Relaxed crystal structures

MgGeSb2 (I-42d), relaxed in HSEsol:
{"group": "I-42d", "cell": {"a": 6.385, "c": 11.99}, "sites": [["Mg", "4a", 0, 0, 0], ["Ge", "4b", 0, 0, 0.5], ["Sb", "8d", 0.2735, 0.25, 0.125]]}

Mg16Ge16Sb31N (P2), relaxed in HSEsol:
{"group": "P2", "cell": {"a": 11.852, "b": 12.682, "c": 12.628, "beta": 89.47}, "sites": [["N", "1a", 0, 0.152, 0], ["Mg", "2e", 0.0901, 0.0411, 0.0988], ["Mg", "2e", 0.1222, 0.506, 0.1307], ["Mg", "2e", 0.1238, -0.0015, 0.6272], ["Mg", "2e", 0.1186, 0.4992, 0.6328], ["Mg", "2e", 0.378, 0.2489, 0.1295], ["Mg", "2e", 0.3722, 0.7525, 0.1214], ["Mg", "2e", 0.3576, 0.2447, 0.6288], ["Mg", "2e", 0.3751, 0.7471, 0.6265], ["Ge", "2e", 0.0998, 0.2328, 0.9068], ["Ge", "2e", 0.1231, 0.7557, 0.877], ["Ge", "2e", 0.1241, 0.2484, 0.3726], ["Ge", "2e", 0.1273, 0.7554, 0.3733], ["Ge", "2e", 0.3696, -0.0019, 0.8809], ["Ge", "2e", 0.3683, 0.492, 0.8767], ["Ge", "2e", 0.3765, 0, 0.3708], ["Ge", "2e", 0.3762, 0.4968, 0.376], ["Sb", "1a", 0, 0.6378, 0], ["Sb", "1b", 0, 0.1346, 0.5], ["Sb", "1b", 0, 0.6404, 0.5], ["Sb", "2e", 0.0073, 0.8717, 0.2415], ["Sb", "2e", -0.0002, 0.3509, 0.2373], ["Sb", "1c", 0.5, 0.1132, 0], ["Sb", "1c", 0.5, 0.6057, 0], ["Sb", "1d", 0.5, 0.1178, 0.5], ["Sb", "1d", 0.5, 0.6114, 0.5], ["Sb", "2e", 0.5071, 0.3811, 0.2542], ["Sb", "2e", 0.5043, 0.8849, 0.2462], ["Sb", "2e", 0.24, 0.3696, 1.0003], ["Sb", "2e", 0.2332, 0.8861, 0.9999], ["Sb", "2e", 0.2428, 0.3757, 0.4891], ["Sb", "2e", 0.2539, 0.876, 0.4898], ["Sb", "2e", 0.2434, 0.1211, 0.2558], ["Sb", "2e", 0.2539, 0.626, 0.2634], ["Sb", "2e", 0.2335, 0.1228, 0.7785], ["Sb", "2e", 0.2478, 0.6251, 0.766]]}

Mg15ZnGe16Sb31P (P1), relaxed in HSEsol:
{"group": "P1", "cell": {"a": 11.957, "b": 12.702, "c": 12.675, "alpha": 89.93, "beta": 89.85, "gamma": 89.95}, "sites": [["P", "1a", 0.006, 0.1375, 0.0067], ["Zn", "1a", 0.1134, 0.0142, 0.1141], ["Mg", "1a", 0.891, 0.0145, 0.8875], ["Mg", "1a", 0.1234, 0.5027, 0.1268], ["Mg", "1a", 0.8771, 0.5021, 0.8739], ["Mg", "1a", 0.1261, -0.0004, 0.6254], ["Mg", "1a", 0.8749, -0.0002, 0.3753], ["Mg", "1a", 0.1224, 0.5, 0.6277], ["Mg", "1a", 0.8786, 0.5008, 0.3728], ["Mg", "1a", 0.3773, 0.2503, 0.1273], ["Mg", "1a", 0.6246, 0.2504, 0.8728], ["Mg", "1a", 0.375, 0.7513, 0.1232], ["Mg", "1a", 0.6254, 0.7504, 0.8747], ["Mg", "1a", 0.3676, 0.2484, 0.6265], ["Mg", "1a", 0.6324, 0.249, 0.3747], ["Mg", "1a", 0.3734, 0.7495, 0.6254], ["Mg", "1a", 0.6244, 0.7484, 0.3749], ["Ge", "1a", 0.1178, 0.241, 0.8906], ["Ge", "1a", 0.8862, 0.241, 0.1149], ["Ge", "1a", 0.124, 0.7554, 0.8784], ["Ge", "1a", 0.8761, 0.7553, 0.1241], ["Ge", "1a", 0.1243, 0.2468, 0.3715], ["Ge", "1a", 0.8762, 0.2495, 0.627], ["Ge", "1a", 0.1264, 0.7567, 0.3696], ["Ge", "1a", 0.8747, 0.7524, 0.6257], ["Ge", "1a", 0.3724, -0.0004, 0.8796], ["Ge", "1a", 0.6271, -0.0004, 0.1225], ["Ge", "1a", 0.3722, 0.4974, 0.8753], ["Ge", "1a", 0.6295, 0.4971, 0.1246], ["Ge", "1a", 0.3742, 0.0013, 0.3702], ["Ge", "1a", 0.6231, 0.0006, 0.6266], ["Ge", "1a", 0.3747, 0.4995, 0.3755], ["Ge", "1a", 0.6248, 0.4991, 0.6248], ["Sb", "1a", -0.0006, 0.6389, 0.0006], ["Sb", "1a", 0.0002, 0.1358, 0.5004], ["Sb", "1a", 0.0019, 0.6419, 0.4974], ["Sb", "1a", 0.0048, 0.8752, 0.2412], ["Sb", "1a", -0.0021, 0.8675, 0.7526], ["Sb", "1a", -0.0004, 0.3591, 0.2455], ["Sb", "1a", 0.0015, 0.357, 0.7576], ["Sb", "1a", 0.5008, 0.1145, -0.0001], ["Sb", "1a", 0.5009, 0.61, -0.0006], ["Sb", "1a", 0.4984, 0.116, 0.4988], ["Sb", "1a", 0.499, 0.613, 0.5007], ["Sb", "1a", 0.5035, 0.3858, 0.2526], ["Sb", "1a", 0.497, 0.3849, 0.7481], ["Sb", "1a", 0.5023, 0.8863, 0.2485], ["Sb", "1a", 0.4963, 0.8863, 0.7517], ["Sb", "1a", 0.2473, 0.3735, 0.9937], ["Sb", "1a", 0.7557, 0.3715, 0.0078], ["Sb", "1a", 0.2408, 0.884, 0.9987], ["Sb", "1a", 0.7541, 0.8789, 0.0059], ["Sb", "1a", 0.2462, 0.3737, 0.4866], ["Sb", "1a", 0.7541, 0.3761, 0.5121], ["Sb", "1a", 0.2522, 0.8766, 0.4869], ["Sb", "1a", 0.7475, 0.8751, 0.5116], ["Sb", "1a", 0.2433, 0.1202, 0.2519], ["Sb", "1a", 0.7528, 0.1231, 0.7408], ["Sb", "1a", 0.2513, 0.6262, 0.261], ["Sb", "1a", 0.7499, 0.6249, 0.7378], ["Sb", "1a", 0.2444, 0.124, 0.7689], ["Sb", "1a", 0.7553, 0.124, 0.233], ["Sb", "1a", 0.2478, 0.6273, 0.765], ["Sb", "1a", 0.7524, 0.6265, 0.2371]]}

Mg16CuGe16Sb31 (P2), relaxed in HSEsol:
{"group": "P2", "cell": {"a": 12.021, "b": 12.656, "c": 12.731, "beta": 90.65}, "sites": [["Cu", "1a", 0, 0.1863, 0], ["Mg", "2e", 0.1074, 0.0157, 0.1146], ["Mg", "2e", 0.121, 0.49, 0.1214], ["Mg", "2e", 0.1279, -0.0024, 0.622], ["Mg", "2e", 0.1225, 0.5, 0.6277], ["Mg", "2e", 0.3751, 0.2526, 0.1225], ["Mg", "2e", 0.3651, 0.7499, 0.1223], ["Mg", "2e", 0.3785, 0.2533, 0.6206], ["Mg", "2e", 0.3751, 0.7507, 0.6241], ["Ge", "2e", 0.1305, 0.227, 0.874], ["Ge", "2e", 0.1239, 0.751, 0.8762], ["Ge", "2e", 0.1218, 0.2515, 0.3745], ["Ge", "2e", 0.1244, 0.7515, 0.3714], ["Ge", "2e", 0.3774, -0.0029, 0.874], ["Ge", "2e", 0.3754, 0.5003, 0.8739], ["Ge", "2e", 0.3737, 0, 0.3689], ["Ge", "2e", 0.3727, 0.5018, 0.3747], ["Sb", "1a", 0, 0.636, 0], ["Sb", "1b", 0, 0.1359, 0.5], ["Sb", "1b", 0, 0.6403, 0.5], ["Sb", "2e", -0.0009, 0.8687, 0.2469], ["Sb", "2e", -0.0078, 0.3549, 0.2442], ["Sb", "1c", 0.5, 0.1131, 0], ["Sb", "1c", 0.5, 0.6164, 0], ["Sb", "1d", 0.5, 0.1117, 0.5], ["Sb", "1d", 0.5, 0.615, 0.5], ["Sb", "2e", 0.4983, 0.3885, 0.2509], ["Sb", "2e", 0.4967, 0.8817, 0.2472], ["Sb", "2e", 0.2475, 0.3703, 0.9811], ["Sb", "2e", 0.2407, 0.8849, 0.9895], ["Sb", "2e", 0.2475, 0.3773, 0.4882], ["Sb", "2e", 0.2519, 0.875, 0.4839], ["Sb", "2e", 0.2451, 0.1294, 0.2569], ["Sb", "2e", 0.2434, 0.6215, 0.2579], ["Sb", "2e", 0.2609, 0.1215, 0.7527], ["Sb", "2e", 0.2497, 0.6281, 0.7618]]}

Mg15AlGe16CSb31 (P1), relaxed in HSEsol:
{"group": "P1", "cell": {"a": 11.917, "b": 12.621, "c": 12.588, "alpha": 89.81, "beta": 89.69, "gamma": 89.86}, "sites": [["C", "1a", 0.0104, 0.1382, 0.0114], ["Al", "1a", 0.0985, 0.0327, 0.1004], ["Mg", "1a", 0.9091, 0.0336, 0.9053], ["Mg", "1a", 0.1207, 0.5022, 0.131], ["Mg", "1a", 0.8816, 0.5024, 0.8716], ["Mg", "1a", 0.1262, -0.0001, 0.6285], ["Mg", "1a", 0.8703, 0.0032, 0.3766], ["Mg", "1a", 0.1185, 0.4982, 0.6322], ["Mg", "1a", 0.8803, 0.5018, 0.3703], ["Mg", "1a", 0.3797, 0.2538, 0.1268], ["Mg", "1a", 0.6271, 0.2503, 0.8717], ["Mg", "1a", 0.3755, 0.7511, 0.1222], ["Mg", "1a", 0.6263, 0.7498, 0.8752], ["Mg", "1a", 0.3607, 0.247, 0.6289], ["Mg", "1a", 0.6406, 0.2472, 0.3737], ["Mg", "1a", 0.3716, 0.7488, 0.6251], ["Mg", "1a", 0.6236, 0.7469, 0.3742], ["Ge", "1a", 0.1048, 0.2247, 0.9118], ["Ge", "1a", 0.9045, 0.2252, 0.0995], ["Ge", "1a", 0.1213, 0.7579, 0.8781], ["Ge", "1a", 0.8743, 0.7585, 0.12], ["Ge", "1a", 0.1206, 0.2484, 0.3709], ["Ge", "1a", 0.8772, 0.2491, 0.6305], ["Ge", "1a", 0.1275, 0.7609, 0.3668], ["Ge", "1a", 0.874, 0.7554, 0.6269], ["Ge", "1a", 0.3718, 0.0011, 0.88], ["Ge", "1a", 0.6292, -0.0009, 0.1205], ["Ge", "1a", 0.3685, 0.4931, 0.8768], ["Ge", "1a", 0.6348, 0.4915, 0.1225], ["Ge", "1a", 0.3744, 0.0019, 0.3678], ["Ge", "1a", 0.6221, 0.0012, 0.6289], ["Ge", "1a", 0.375, 0.499, 0.376], ["Ge", "1a", 0.6245, 0.4977, 0.6256], ["Sb", "1a", 0.0003, 0.6391, 0.0017], ["Sb", "1a", 0, 0.1348, 0.5018], ["Sb", "1a", 0.0024, 0.6452, 0.4967], ["Sb", "1a", 0.0009, 0.8819, 0.2377], ["Sb", "1a", -0.0075, 0.8736, 0.7575], ["Sb", "1a", -0.0063, 0.3533, 0.2406], ["Sb", "1a", 0.0053, 0.3472, 0.7666], ["Sb", "1a", 0.5012, 0.1156, -0.0001], ["Sb", "1a", 0.5015, 0.6056, -0.0009], ["Sb", "1a", 0.4979, 0.1193, 0.4985], ["Sb", "1a", 0.4987, 0.6126, 0.5016], ["Sb", "1a", 0.5075, 0.3841, 0.2552], ["Sb", "1a", 0.4947, 0.3819, 0.7477], ["Sb", "1a", 0.5034, 0.8856, 0.2467], ["Sb", "1a", 0.4941, 0.8846, 0.7526], ["Sb", "1a", 0.2397, 0.3704, 0.9973], ["Sb", "1a", 0.7662, 0.3659, 0.0041], ["Sb", "1a", 0.2365, 0.8883, 1.0009], ["Sb", "1a", 0.7586, 0.8851, -0.0019], ["Sb", "1a", 0.2431, 0.3741, 0.4869], ["Sb", "1a", 0.7576, 0.3766, 0.513], ["Sb", "1a", 0.2522, 0.8787, 0.4869], ["Sb", "1a", 0.7443, 0.875, 0.5114], ["Sb", "1a", 0.241, 0.1234, 0.2487], ["Sb", "1a", 0.7575, 0.1192, 0.7448], ["Sb", "1a", 0.2517, 0.6266, 0.2603], ["Sb", "1a", 0.7505, 0.6242, 0.7379], ["Sb", "1a", 0.2375, 0.1254, 0.7765], ["Sb", "1a", 0.761, 0.1252, 0.225], ["Sb", "1a", 0.2466, 0.6274, 0.7667], ["Sb", "1a", 0.7526, 0.6273, 0.2345]]}

LiMg15Ge16Sb31S (P1), relaxed in HSEsol:
{"group": "P1", "cell": {"a": 11.915, "b": 12.743, "c": 12.701, "alpha": 90.11, "beta": 89.71, "gamma": 90.07}, "sites": [["S", "1a", 0.9961, 0.1575, 0.9956], ["Li", "1a", 0.0977, 0.0271, 0.106], ["Mg", "1a", 0.8941, 0.0158, 0.8867], ["Mg", "1a", 0.1254, 0.5055, 0.1251], ["Mg", "1a", 0.8733, 0.5042, 0.8732], ["Mg", "1a", 0.1239, -0.0017, 0.6231], ["Mg", "1a", 0.8846, -0.006, 0.3703], ["Mg", "1a", 0.1234, 0.5027, 0.6268], ["Mg", "1a", 0.8785, 0.4997, 0.3717], ["Mg", "1a", 0.3717, 0.243, 0.1315], ["Mg", "1a", 0.6213, 0.248, 0.8726], ["Mg", "1a", 0.3672, 0.7561, 0.1222], ["Mg", "1a", 0.6269, 0.7528, 0.8777], ["Mg", "1a", 0.3677, 0.2485, 0.6264], ["Mg", "1a", 0.6319, 0.2481, 0.3725], ["Mg", "1a", 0.3762, 0.7483, 0.6269], ["Mg", "1a", 0.6248, 0.7498, 0.375], ["Ge", "1a", 0.1203, 0.251, 0.8785], ["Ge", "1a", 0.8772, 0.2507, 0.1186], ["Ge", "1a", 0.126, 0.7533, 0.8789], ["Ge", "1a", 0.8783, 0.7526, 0.1279], ["Ge", "1a", 0.1281, 0.2473, 0.3736], ["Ge", "1a", 0.8746, 0.2484, 0.6247], ["Ge", "1a", 0.126, 0.7533, 0.3742], ["Ge", "1a", 0.8736, 0.7534, 0.6261], ["Ge", "1a", 0.3709, -0.0041, 0.8807], ["Ge", "1a", 0.6265, -0.0015, 0.1215], ["Ge", "1a", 0.3736, 0.498, 0.8759], ["Ge", "1a", 0.6244, 0.4993, 0.1258], ["Ge", "1a", 0.3749, 0.0008, 0.3725], ["Ge", "1a", 0.6256, 0.0003, 0.6268], ["Ge", "1a", 0.3756, 0.4983, 0.3751], ["Ge", "1a", 0.6246, 0.499, 0.6237], ["Sb", "1a", -0.0018, 0.6374, -0.0006], ["Sb", "1a", 0.0001, 0.1362, 0.4986], ["Sb", "1a", -0.0004, 0.6397, 0.4998], ["Sb", "1a", 0.0158, 0.8682, 0.2388], ["Sb", "1a", -0.0001, 0.8657, 0.7536], ["Sb", "1a", 0.005, 0.3597, 0.2453], ["Sb", "1a", -0.0031, 0.3626, 0.7516], ["Sb", "1a", 0.4986, 0.113, 0.0004], ["Sb", "1a", 0.4978, 0.6135, 0.0015], ["Sb", "1a", 0.5003, 0.1153, 0.5], ["Sb", "1a", 0.5, 0.6123, 0.4997], ["Sb", "1a", 0.5007, 0.383, 0.2506], ["Sb", "1a", 0.4976, 0.3851, 0.7482], ["Sb", "1a", 0.5016, 0.8857, 0.2485], ["Sb", "1a", 0.4986, 0.8867, 0.752], ["Sb", "1a", 0.2498, 0.3728, 0.9949], ["Sb", "1a", 0.7482, 0.3752, 0.0061], ["Sb", "1a", 0.2323, 0.8873, 0.9991], ["Sb", "1a", 0.7603, 0.8794, 0.0085], ["Sb", "1a", 0.2471, 0.3758, 0.4888], ["Sb", "1a", 0.753, 0.3751, 0.5107], ["Sb", "1a", 0.2541, 0.8742, 0.4893], ["Sb", "1a", 0.7505, 0.8768, 0.5099], ["Sb", "1a", 0.2387, 0.1142, 0.2573], ["Sb", "1a", 0.754, 0.1233, 0.7421], ["Sb", "1a", 0.2523, 0.6259, 0.2633], ["Sb", "1a", 0.7471, 0.6265, 0.7372], ["Sb", "1a", 0.2441, 0.1209, 0.7678], ["Sb", "1a", 0.7579, 0.1203, 0.233], ["Sb", "1a", 0.2492, 0.6257, 0.765], ["Sb", "1a", 0.7509, 0.6251, 0.238]]}

Mg15BeGe16Sb31P (P1), relaxed in HSEsol:
{"group": "P1", "cell": {"a": 11.981, "b": 12.636, "c": 12.62, "alpha": 89.9, "beta": 89.88, "gamma": 89.91}, "sites": [["P", "1a", 0.0127, 0.1294, 0.0136], ["Be", "1a", 0.1132, 0.015, 0.1134], ["Mg", "1a", 0.8924, 0.0148, 0.889], ["Mg", "1a", 0.1221, 0.5025, 0.1267], ["Mg", "1a", 0.8789, 0.501, 0.874], ["Mg", "1a", 0.1277, -0.0003, 0.6253], ["Mg", "1a", 0.8754, -0.0017, 0.375], ["Mg", "1a", 0.1223, 0.5, 0.628], ["Mg", "1a", 0.8796, 0.5016, 0.3732], ["Mg", "1a", 0.377, 0.2495, 0.1291], ["Mg", "1a", 0.6247, 0.2509, 0.8726], ["Mg", "1a", 0.3735, 0.7529, 0.1212], ["Mg", "1a", 0.6261, 0.7496, 0.8738], ["Mg", "1a", 0.367, 0.2489, 0.6258], ["Mg", "1a", 0.6333, 0.2493, 0.3758], ["Mg", "1a", 0.3717, 0.7494, 0.6259], ["Mg", "1a", 0.6232, 0.7476, 0.3751], ["Ge", "1a", 0.1198, 0.2369, 0.8944], ["Ge", "1a", 0.8885, 0.237, 0.116], ["Ge", "1a", 0.123, 0.759, 0.8817], ["Ge", "1a", 0.8772, 0.7583, 0.1243], ["Ge", "1a", 0.1235, 0.2438, 0.3687], ["Ge", "1a", 0.8771, 0.2489, 0.6279], ["Ge", "1a", 0.127, 0.7605, 0.3656], ["Ge", "1a", 0.8754, 0.7526, 0.6253], ["Ge", "1a", 0.3713, -0.0007, 0.8824], ["Ge", "1a", 0.6269, -0.0005, 0.1223], ["Ge", "1a", 0.3717, 0.4976, 0.8756], ["Ge", "1a", 0.6313, 0.4968, 0.1246], ["Ge", "1a", 0.3724, 0.0017, 0.3665], ["Ge", "1a", 0.6213, 0.0006, 0.6266], ["Ge", "1a", 0.3739, 0.4996, 0.3752], ["Ge", "1a", 0.625, 0.4991, 0.6248], ["Sb", "1a", -0.0016, 0.6397, 0.0011], ["Sb", "1a", 0.0001, 0.1345, 0.5003], ["Sb", "1a", 0.0036, 0.6445, 0.495], ["Sb", "1a", 0.0094, 0.8836, 0.2345], ["Sb", "1a", -0.0019, 0.8689, 0.7524], ["Sb", "1a", -0.0015, 0.3587, 0.2456], ["Sb", "1a", 0.0037, 0.354, 0.7603], ["Sb", "1a", 0.501, 0.1156, 0.0002], ["Sb", "1a", 0.5014, 0.61, -0.0007], ["Sb", "1a", 0.4965, 0.1166, 0.4971], ["Sb", "1a", 0.4977, 0.6131, 0.5014], ["Sb", "1a", 0.5044, 0.3858, 0.2533], ["Sb", "1a", 0.4964, 0.3848, 0.7478], ["Sb", "1a", 0.5023, 0.8852, 0.2476], ["Sb", "1a", 0.4946, 0.8855, 0.7529], ["Sb", "1a", 0.2478, 0.3732, 0.9952], ["Sb", "1a", 0.7583, 0.3695, 0.0077], ["Sb", "1a", 0.2345, 0.8912, 1.0057], ["Sb", "1a", 0.7535, 0.8793, 0.0046], ["Sb", "1a", 0.2447, 0.372, 0.4845], ["Sb", "1a", 0.7556, 0.3765, 0.5125], ["Sb", "1a", 0.253, 0.8772, 0.4857], ["Sb", "1a", 0.7464, 0.8746, 0.5116], ["Sb", "1a", 0.2371, 0.115, 0.2441], ["Sb", "1a", 0.7525, 0.1226, 0.7413], ["Sb", "1a", 0.2512, 0.6267, 0.2593], ["Sb", "1a", 0.7516, 0.624, 0.7378], ["Sb", "1a", 0.2461, 0.1237, 0.7691], ["Sb", "1a", 0.7546, 0.1232, 0.2342], ["Sb", "1a", 0.2461, 0.6294, 0.7675], ["Sb", "1a", 0.7539, 0.6279, 0.2377]]}

Mg16Ge16Sb31H (P2), relaxed in HSEsol:
{"group": "P2", "cell": {"a": 11.773, "b": 12.962, "c": 12.687, "beta": 89.72}, "sites": [["H", "1a", 0, 0.0338, 0], ["Mg", "2e", 0.0995, -0.0037, 0.1036], ["Mg", "2e", 0.1233, 0.5008, 0.1297], ["Mg", "2e", 0.1259, 0.0017, 0.6262], ["Mg", "2e", 0.1266, 0.5017, 0.6238], ["Mg", "2e", 0.3743, 0.2499, 0.1256], ["Mg", "2e", 0.3835, 0.7499, 0.1281], ["Mg", "2e", 0.3645, 0.2486, 0.6286], ["Mg", "2e", 0.377, 0.7516, 0.6221], ["Ge", "2e", 0.1055, 0.2453, 0.8989], ["Ge", "2e", 0.1288, 0.7481, 0.8764], ["Ge", "2e", 0.1196, 0.25, 0.369], ["Ge", "2e", 0.1259, 0.7514, 0.3735], ["Ge", "2e", 0.3708, 0.0014, 0.878], ["Ge", "2e", 0.3726, 0.4969, 0.8755], ["Ge", "2e", 0.371, 0.0046, 0.3695], ["Ge", "2e", 0.3748, 0.4977, 0.3749], ["Sb", "1a", 0, 0.6359, 0], ["Sb", "1b", 0, 0.1382, 0.5], ["Sb", "1b", 0, 0.6394, 0.5], ["Sb", "2e", -0.0034, 0.8603, 0.2485], ["Sb", "2e", -0.0096, 0.3595, 0.2457], ["Sb", "1c", 0.5, 0.1124, 0], ["Sb", "1c", 0.5, 0.6076, 0], ["Sb", "1d", 0.5, 0.116, 0.5], ["Sb", "1d", 0.5, 0.6086, 0.5], ["Sb", "2e", 0.5033, 0.3844, 0.2512], ["Sb", "2e", 0.5043, 0.8922, 0.2509], ["Sb", "2e", 0.2458, 0.374, 0.9918], ["Sb", "2e", 0.2533, 0.8711, 0.9922], ["Sb", "2e", 0.2458, 0.3714, 0.4843], ["Sb", "2e", 0.2507, 0.8773, 0.4854], ["Sb", "2e", 0.2364, 0.1219, 0.2505], ["Sb", "2e", 0.2532, 0.6255, 0.2624], ["Sb", "2e", 0.2369, 0.1265, 0.7752], ["Sb", "2e", 0.2535, 0.6243, 0.7619]]}

Mg13ZnGe14Sb27P (P1), relaxed in HSEsol:
{"group": "P1", "cell": {"a": 14.175, "b": 11.665, "c": 11.954, "alpha": 58.97, "beta": 90.14, "gamma": 97.04}, "sites": [["P", "1a", 0.0833, 0.2133, 0.0133], ["Zn", "1a", 0.0089, 0.0199, 0.0028], ["Mg", "1a", 0.9445, 0.2787, 0.0951], ["Mg", "1a", 0.4348, 0.2849, 0.8581], ["Mg", "1a", 0.8561, 0.5686, 0.7159], ["Mg", "1a", 0.2817, 0.8497, 0.571], ["Mg", "1a", 0.7162, 0.1505, 0.4248], ["Mg", "1a", 0.1413, 0.432, 0.2831], ["Mg", "1a", 0.5676, 0.7115, 0.1469], ["Mg", "1a", 0.3597, 0.5756, 0.9586], ["Mg", "1a", 0.7874, 0.8571, 0.8271], ["Mg", "1a", 0.2141, 0.1422, 0.6804], ["Mg", "1a", 0.6409, 0.4309, 0.5301], ["Mg", "1a", 0.0696, 0.7112, 0.4017], ["Mg", "1a", 0.497, 0.0007, 0.2479], ["Ge", "1a", 0.1389, 0.4083, 0.807], ["Ge", "1a", 0.2032, 0.1483, 0.1647], ["Ge", "1a", 0.5756, 0.7178, 0.6407], ["Ge", "1a", -0.0021, 0.0027, 0.4982], ["Ge", "1a", 0.4208, 0.2805, 0.3553], ["Ge", "1a", 0.862, 0.5785, 0.2111], ["Ge", "1a", 0.2815, 0.8589, 0.0713], ["Ge", "1a", 0.7189, 0.1408, 0.9304], ["Ge", "1a", 0.6458, 0.4269, 0.039], ["Ge", "1a", 0.0691, 0.7192, 0.8931], ["Ge", "1a", 0.5003, 0.0013, 0.7483], ["Ge", "1a", 0.9295, 0.2813, 0.613], ["Ge", "1a", 0.3533, 0.5684, 0.4696], ["Ge", "1a", 0.7891, 0.8609, 0.3173], ["Sb", "1a", 0.5143, 0.5083, 0.8708], ["Sb", "1a", 0.9362, 0.7924, 0.7273], ["Sb", "1a", 0.3634, 0.071, 0.5879], ["Sb", "1a", 0.799, 0.3704, 0.4432], ["Sb", "1a", 0.221, 0.6504, 0.303], ["Sb", "1a", 0.6519, 0.9341, 0.1583], ["Sb", "1a", 0.7798, 0.3472, 0.9548], ["Sb", "1a", 0.1995, 0.6291, 0.8125], ["Sb", "1a", 0.6363, 0.9262, 0.6633], ["Sb", "1a", 0.0624, 0.2094, 0.5204], ["Sb", "1a", 0.4826, 0.4871, 0.3805], ["Sb", "1a", 0.9276, 0.7947, 0.2245], ["Sb", "1a", 0.3421, 0.0681, 0.0904], ["Sb", "1a", 0.1382, 0.9227, 0.9213], ["Sb", "1a", 0.5803, 0.2014, 0.7723], ["Sb", "1a", 0.0044, 0.4783, 0.643], ["Sb", "1a", 0.4326, 0.7716, 0.4894], ["Sb", "1a", 0.8616, 0.0667, 0.3375], ["Sb", "1a", 0.2834, 0.3472, 0.1935], ["Sb", "1a", 0.7166, 0.6288, 0.0654], ["Sb", "1a", 0.2825, 0.3651, 0.6999], ["Sb", "1a", 0.7129, 0.6571, 0.5427], ["Sb", "1a", 0.137, 0.9476, 0.3983], ["Sb", "1a", 0.5655, 0.226, 0.2631], ["Sb", "1a", 0.9954, 0.5107, 0.1143], ["Sb", "1a", 0.4226, 0.8014, 0.9752], ["Sb", "1a", 0.8649, 0.0783, 0.8466]]}
